Relaxed structures: NiRh on amorphous Al2O3

The learned potential PET-MAD made the oxide and the electrode by melting and quenching. DFT then relaxed the atoms toward forces of 0.1 eV/Å.

A periodic stack of oxide and electrode (Al58Ni50O87Rh49), relaxed in r2SCAN:
244
Lattice="10.5 0 0 0 10.5 0 0 0 27.4262" pbc="T T T"
O 6.922 3.943 0.108
O 10.282 7.385 0.111
Al 5.916 8.605 0.247
O 5.982 10.322 0.16
Al 5.232 4.052 0.33
O 0.443 1.603 0.621
O 7.664 8.176 0.669
Al 0.694 3.382 0.798
Al 2.529 5.32 0.756
Al 5.826 1.288 0.985
O 4.41 8.275 1.117
O 1.111 9.341 1.122
Al 7.995 3.475 1.369
O 2.342 3.625 1.496
O 7.516 1.713 1.64
O 9.729 3.83 1.669
Al 1.007 0.447 1.917
O 1.797 6.448 1.884
Al 0.494 7.691 1.861
O 4.893 4.076 2.115
Al 7.812 7.676 2.422
O 4.867 1.444 2.488
O 9.394 6.839 2.531
O 6.198 6.895 2.508
Al 3.527 2.806 2.575
O 2.451 1.018 2.693
O 7.664 4.632 2.655
Al 4.616 7.726 2.739
Al 8.239 0.561 2.808
O 10.035 0.443 2.915
Al 6.019 5.16 2.958
O 7.675 9.37 3.088
Al 9.452 5.071 3.162
Al 3.91 0.286 3.419
O 3.784 6.429 3.575
O 0.724 4.95 3.709
Al 1.938 6.362 3.726
O 1.037 7.973 3.674
O 4.499 9.147 3.837
O 3.033 3.295 4.269
O 8.126 1.213 4.447
Al 10.066 0.73 4.731
O 5.864 5.196 4.667
Al 1.369 3.721 4.841
O 7.682 7.325 4.808
O 0.08 2.431 4.88
O 8.808 4.731 4.909
Al 7.755 9.041 4.908
O 3.906 0.906 5.038
Al 0.383 8.672 5.179
O 9.364 9.599 5.253
O 1.124 10.346 5.314
Al 7.39 5.71 5.439
Al 4.255 5.851 5.369
O 2.406 5.996 5.476
Al 4.883 9.061 5.686
Al 3.97 2.642 5.769
O 6.482 10.003 5.753
Al 7.099 1.333 5.915
Al 9.554 3.491 5.96
O 5.021 7.332 6.085
Al 2.571 0.378 6.16
O 0.139 7.296 6.205
O 5.732 2.388 6.275
O 0.61 4.307 6.391
O 4.229 4.358 6.449
O 3.43 9.428 6.609
O 8.46 2.294 6.74
O 2.559 2.035 6.757
Al 1.191 5.966 6.795
O 7.064 4.949 7.024
Al 5.642 3.881 7.459
Ni 9.73 7.431 7.916
Ni 2.904 8.199 8.018
Ni 5.252 7.248 8.062
Ni 8.225 3.721 8.261
Ni 1.927 2.303 8.537
Rh 7.733 6.119 8.74
Rh 8.563 1.407 8.862
Ni 8.88 9.592 8.902
Ni 3.576 5.905 8.997
Rh 1.298 6.7 9.126
Rh 0.685 9.137 9.107
Ni 9.952 5.119 9.192
Rh 4.617 9.39 9.341
Ni 2.451 0.11 9.436
Rh 6.968 8.369 9.429
Ni 6.423 2.634 9.509
Rh 4.028 3.41 9.586
Ni 6.638 0.255 9.857
Ni 5.758 5.091 9.873
Rh 1.733 4.366 9.987
Ni 4.464 1.199 10.102
Rh 10.204 2.894 10.265
Rh 9.546 7.388 10.389
Ni 2.664 8.354 10.422
Ni 10.312 0.482 10.454
Ni 4.798 7.169 10.541
Rh 8.047 4.272 10.763
Ni 1.866 1.759 10.869
Rh 7.171 6.624 11.295
Rh 7.98 1.662 11.418
Rh 8.494 9.498 11.455
Rh 3.7 5.138 11.576
Ni 5.864 3.437 11.676
Rh 5.799 9.116 11.703
Rh 1.335 6.53 11.839
Ni 3.455 10.401 11.89
Ni 5.658 1.05 12.072
Rh 0.998 9.412 12.058
Ni 3.648 2.538 12.174
Rh 1.376 3.745 12.399
Rh 9.501 5.831 12.45
Rh 3.357 7.937 12.683
Ni 9.777 0.729 12.895
Rh 9.336 3.252 12.877
Ni 5.282 6.536 13.015
Ni 1.719 1.184 13.213
Ni 7.327 7.896 13.35
Ni 9.643 8.243 13.294
Rh 7.247 4.895 13.379
Ni 7.401 10.454 13.403
Rh 4.811 4.143 13.772
Rh 6.812 2.345 13.937
Ni 2.783 5.71 13.873
Ni 4.274 1.137 14.007
Rh 5.297 9.131 14.223
Ni 2.709 9.729 14.179
Ni 1.261 7.649 14.258
Rh 0.461 4.991 14.471
Rh 2.637 3.152 14.582
Rh 0.264 10.001 14.744
Ni 0.259 2.317 14.791
Rh 8.735 6.428 14.964
Ni 8.713 1.044 15.282
Rh 8.723 3.704 15.338
Rh 6.135 6.771 15.319
Ni 3.677 7.584 15.273
Rh 8.214 9.039 15.366
Ni 6.365 0.422 15.546
Ni 6.368 4.316 15.814
Rh 4.816 2.448 16.045
Rh 3.995 5.14 16.041
Ni 4.073 10.336 16.03
Rh 1.992 1.095 16.153
Ni 1.796 6.299 16.16
Ni 1.97 8.945 16.395
Rh 10.225 7.798 16.585
Ni 10.132 5.241 16.741
Ni 7.282 2.286 16.881
Rh 1.558 3.642 16.891
Rh 5.576 8.697 17.033
Ni 9.788 2.301 17.078
Ni 7.75 7.361 17.245
Rh 10.299 10.386 17.278
Ni 7.816 0.006 17.423
Rh 7.934 4.704 17.715
Ni 5.497 0.761 17.815
Rh 5.707 5.98 17.789
Rh 3.395 7.406 17.904
Rh 3.491 2.216 18.189
Rh 3.054 10.175 18.232
Ni 1.149 1.605 18.473
Ni 5.771 3.339 18.462
Rh 3.573 4.735 18.459
Rh 1.238 5.832 18.483
Ni 9.441 6.412 18.71
Rh 1.106 8.474 18.682
Ni 10.151 3.894 18.781
Rh 8.957 8.821 18.856
Ni 6.533 9.381 19.12
Al 7.8 4.11 20.085
O 9.322 3.293 20.433
O 2.478 5.13 20.372
O 6.385 2.966 20.551
Al 2.877 6.834 20.65
O 1.437 7.892 20.688
O 5.903 10.161 20.764
Al 9.072 6.865 21.031
Al 6.645 1.232 21.13
O 1.309 2.417 21.068
O 4.425 7.588 21.123
O 7.778 5.616 21.171
O 8.633 8.556 21.188
O 3.048 10.253 21.282
O 0.137 0.179 21.351
Al 10.028 2.012 21.413
Al 1.419 9.474 21.357
O 8.333 1.038 21.514
Al 2.272 3.869 21.52
Al 4.587 9.287 21.543
O 3.691 2.766 21.62
Al 2.617 1.383 21.809
Al 9.088 10.018 21.968
Al 5.299 3.312 22.199
O 5.043 5.135 22.163
O 2.631 6.596 22.522
O 5.75 1.521 22.619
Al 6.74 5.406 22.556
O 9.953 6.602 22.621
Al 4.407 6.781 22.933
O 7.133 3.745 22.981
O 10.027 2.62 23.14
Al 1.123 7.174 23.142
O 1.17 8.932 23.057
O 1.996 3.964 23.305
O 4.604 8.817 23.273
O 1.887 1.038 23.396
O 6.417 6.812 23.521
O 9.351 10.1 23.74
Al 8.524 3.175 23.928
O 4.868 3.38 24.142
Al 1.146 2.516 24.167
Al 0.693 10.276 24.154
Al 5.859 1.95 24.308
Al 9.474 6.189 24.325
Al 3.377 4.235 24.465
O 8.968 4.634 24.74
O 3.904 5.972 24.65
O 7.603 1.757 24.776
O 0.648 6.552 24.786
Al 4.906 9.663 24.779
Al 6.891 7.674 24.935
O 6.758 9.48 24.878
Al 8.237 0.081 25.05
O 4.687 0.87 25.099
O 0.262 1.359 25.241
O 8.584 7.434 25.339
O 2.561 2.944 25.492
O 1.026 9.428 25.728
O 3.881 8.764 25.866
Al 4.08 6.887 26.192
Al 3.524 1.638 26.256
O 5.854 7.351 26.322
Al 0.851 6.461 26.502
O 9.136 10.092 26.543
Al 0.463 0.401 26.68
O 2.401 7.171 26.896
Al 8.968 8.335 26.897
Al 2.416 9.097 26.869
O 2.52 0.422 26.998
O 1.07 4.832 27.169
O 4.088 5.317 27.284
O 4.729 2.371 27.388

A periodic stack of oxide and electrode (Al58Ni50O87Rh49), relaxed in r2SCAN:
244
Lattice="10.5 0 0 0 10.5 0 0 0 27.382" pbc="T T T"
Al 8.911 5.195 0.179
Al 3.422 1.224 0.311
O 7.035 1.636 0.276
Al 1.776 5.415 0.301
O 5.43 7.52 0.254
O 4.762 10.427 0.385
Al 4.174 8.774 0.515
Al 6.498 0.011 0.655
O 8.278 3.605 0.67
O 0.092 4.903 0.664
Al 9.421 9.464 0.708
O 8.015 6.477 0.797
O 9.538 0.722 0.96
O 0.812 9.392 0.965
Al 6.085 3.136 1.124
O 1.871 7.004 1.116
O 4.364 2.566 1.272
Al 0.906 0.623 1.384
Al 6.466 6.541 1.476
Al 8.618 2.107 1.576
O 5.634 4.917 1.654
O 2.248 4.488 1.886
O 2.599 1.004 1.96
O 3.599 8.87 2.172
Al 0.484 4.232 2.323
O 9.029 8.823 2.292
O 6.347 9.86 2.339
Al 3.981 4.76 2.398
O 10.259 2.579 2.451
O 7.119 2.345 2.63
Al 2.545 7.52 2.652
Al 3.479 2.116 3.037
O 3.877 6.414 3.065
O 6.644 7.358 3.088
O 0.537 0.11 3.152
Al 4.736 9.741 3.262
Al 7.589 8.985 3.365
Al 10.415 9.005 3.393
O 4.696 0.952 3.695
O 4.249 3.638 3.727
O 10.248 4.986 3.659
O 1.261 7.902 3.826
Al 0.473 1.685 3.852
Al 6.389 1.497 4.005
O 1.955 2.601 4.099
Al 5.212 7.028 4.144
O 7.384 0.1 4.521
O 4.806 8.637 4.579
O 9.109 8.885 4.668
O 5.567 5.611 5.108
O 10.039 1.248 5.208
Al 9.811 4.946 5.317
O 2.122 5.653 5.334
O 6.227 2.608 5.35
Al 2.051 3.914 5.411
Al 4.953 3.906 5.429
Al 1.287 7.143 5.524
Al 8.723 0.152 5.692
O 10.101 6.61 5.901
O 0.359 3.659 6.046
O 8.213 4.52 5.956
Al 9.017 7.953 6.218
O 3.484 3.43 6.286
O 7.393 7.345 6.254
Al 6.862 5.678 6.352
O 1.333 8.52 6.633
Al 7.287 3.081 6.728
O 8.404 1.676 6.793
Al 10.21 2.163 6.801
O 9.277 9.53 7.03
O 6.007 4.285 7.13
O 0.773 0.971 7.514
Al 0.474 9.723 7.72
Ni 6.6 7.536 8.03
Ni 3.55 2.906 8.108
Ni 2.222 7.991 8.358
Rh 4.723 9.039 8.422
Ni 5.036 0.9 8.456
Ni 1.901 4.969 8.631
Rh 8.219 2.016 8.901
Ni 1.306 2.22 8.95
Ni 6.042 5.088 8.937
Rh 4.117 6.56 8.862
Ni 10.034 4.035 8.976
Ni 2.717 10.343 9.225
Rh 0.162 6.635 9.281
Rh 7.232 10.102 9.306
Rh 8.182 6.207 9.404
Ni 5.838 2.735 9.589
Rh 3.904 4.309 10.097
Rh 0.798 9.059 10.11
Rh 3.619 1.766 10.318
Ni 7.746 3.985 10.3
Rh 6.263 7.852 10.388
Ni 8.796 8.313 10.54
Ni 3.457 8.405 10.477
Ni 9.389 0.118 10.596
Ni 2.249 6.249 10.589
Ni 5.131 10.235 10.562
Ni 9.733 2.545 10.848
Rh 1.503 3.785 10.832
Rh 1.199 1.067 11.186
Rh 9.718 5.075 11.248
Rh 7.34 1.652 11.305
Ni 4.705 6.271 11.337
Ni 0.167 7.303 11.716
Ni 7.192 5.96 11.758
Rh 5.735 3.84 11.928
Rh 7.226 9.713 12.015
Ni 3.212 10.382 12.104
Ni 5.091 1.296 12.334
Ni 2.976 2.493 12.561
Ni 3.281 4.813 12.585
Rh 4.935 8.586 12.564
Rh 2.636 7.41 12.682
Rh 0.948 9.461 12.688
Rh 8.374 3.47 12.871
Ni 1.056 5.472 12.878
Rh 9.516 0.923 12.972
Rh 0.437 3.104 13.144
Ni 9.138 8.687 13.074
Rh 9.009 6.174 13.508
Rh 4.904 6.274 13.829
Ni 1.634 0.989 13.852
Ni 6.947 7.82 13.902
Ni 6.555 2.038 13.955
Ni 6.855 4.987 14.008
Ni 4.773 3.625 14.166
Ni 5.572 10.183 14.234
Ni 3.903 1.321 14.437
Rh 0.591 7.477 14.383
Rh 3.049 9.387 14.421
Ni 7.885 10.335 14.421
Ni 2.607 6.029 14.756
Rh 2.434 3.505 14.862
Ni 10.472 9.966 14.929
Ni 0.367 4.863 15.048
Rh 8.589 2.361 15.279
Ni 0.383 2.009 15.48
Rh 8.817 8.065 15.556
Rh 8.592 4.966 15.742
Ni 6.453 3.712 15.945
Rh 4.437 7.671 15.971
Ni 4.363 5.083 16.116
Ni 6.63 6.415 16.053
Rh 6.573 9.059 16.261
Rh 6.572 1.165 16.445
Rh 1.993 7.89 16.439
Ni 4.361 10.394 16.365
Ni 8.8 0.027 16.537
Rh 1.87 0.151 16.483
Rh 4.362 2.573 16.502
Rh 1.926 5.174 17.029
Rh 10.3 6.611 17.077
Rh 1.883 2.64 17.295
Ni 10.249 3.988 17.34
Ni 0.071 9.223 17.359
Rh 8.028 3.041 17.824
Rh 10.245 1.445 17.866
Rh 5.72 4.824 18.114
Rh 8.082 5.745 18.099
Ni 3.627 6.445 18.082
Rh 8.303 8.504 18.112
Rh 5.879 7.473 18.204
Rh 3.548 8.957 18.279
Ni 5.755 10.043 18.413
Rh 3.577 1.033 18.467
Ni 3.545 3.845 18.612
Ni 1.351 7.842 18.746
Rh 7.911 0.579 18.752
Rh 5.773 2.227 18.759
Ni 1.456 10.432 19.046
Al 9.528 4.044 19.933
Al 9.428 6.762 20.117
O 8.274 5.386 20.207
O 0.16 8.034 20.233
O 0.075 2.588 20.377
O 2.856 3.954 20.43
O 0.212 5.357 20.389
O 8.762 0.243 20.659
O 1.911 0.784 20.822
Al 4.442 4.797 20.933
O 5.91 5.809 20.913
Al 1.801 2.562 20.966
O 8.272 3.218 21.188
O 8.183 7.779 21.212
Al 9.256 1.784 21.263
Al 7.112 4.508 21.495
Al 1.652 5.283 21.468
O 3.36 6.042 21.712
Al 8.648 9.386 21.732
Al 0.928 8.241 21.75
O 2.57 8.866 21.768
Al 6.722 7.019 21.907
O 5.499 3.606 21.971
Al 2.96 0.158 22.07
O 1.399 3.691 22.338
O 1.002 6.656 22.522
Al 3.664 7.626 22.535
O 5.432 8.063 22.535
O 3.291 1.936 22.595
O 10.249 9.256 22.586
O 7.46 5.692 22.939
O 7.43 9.847 22.927
O 9.381 1.602 23.011
Al 4.961 2.398 23.21
O 4.006 10.113 23.371
Al 5.739 9.699 23.521
O 6.186 1.226 23.793
Al 2.404 3.368 23.783
Al 8.005 0.835 24.01
O 9.886 4.699 24.013
Al 9.915 2.919 24.146
Al 0.615 6.012 24.181
O 3.093 7.742 24.223
O 2.173 5.088 24.279
Al 10.302 9.075 24.346
Al 8.441 5.912 24.449
O 9.789 7.272 24.396
O 4.118 3.349 24.496
O 1.091 2.396 24.641
O 1.293 9.883 24.892
O 8.873 9.961 24.938
O 8.503 2.275 25.14
Al 3.411 9.455 25.052
O 5.311 9.024 25.188
O 4.826 6.034 25.267
Al 2.99 6.297 25.312
O 7.392 7.285 25.275
Al 1.616 1.002 25.613
O 3.341 0.699 25.821
Al 5.74 7.418 25.82
Al 4.61 4.353 25.873
O 8.294 4.86 25.921
Al 8.348 8.577 25.954
O 1.322 6.578 26.061
Al 7.641 3.16 26.38
O 5.957 3.635 26.659
O 3.192 4.953 26.745
O 9.924 8.355 26.726
O 2.957 8.588 26.656
Al 1.225 8.101 27.165
O 1.501 1.465 27.281
O 7.685 9.423 27.339
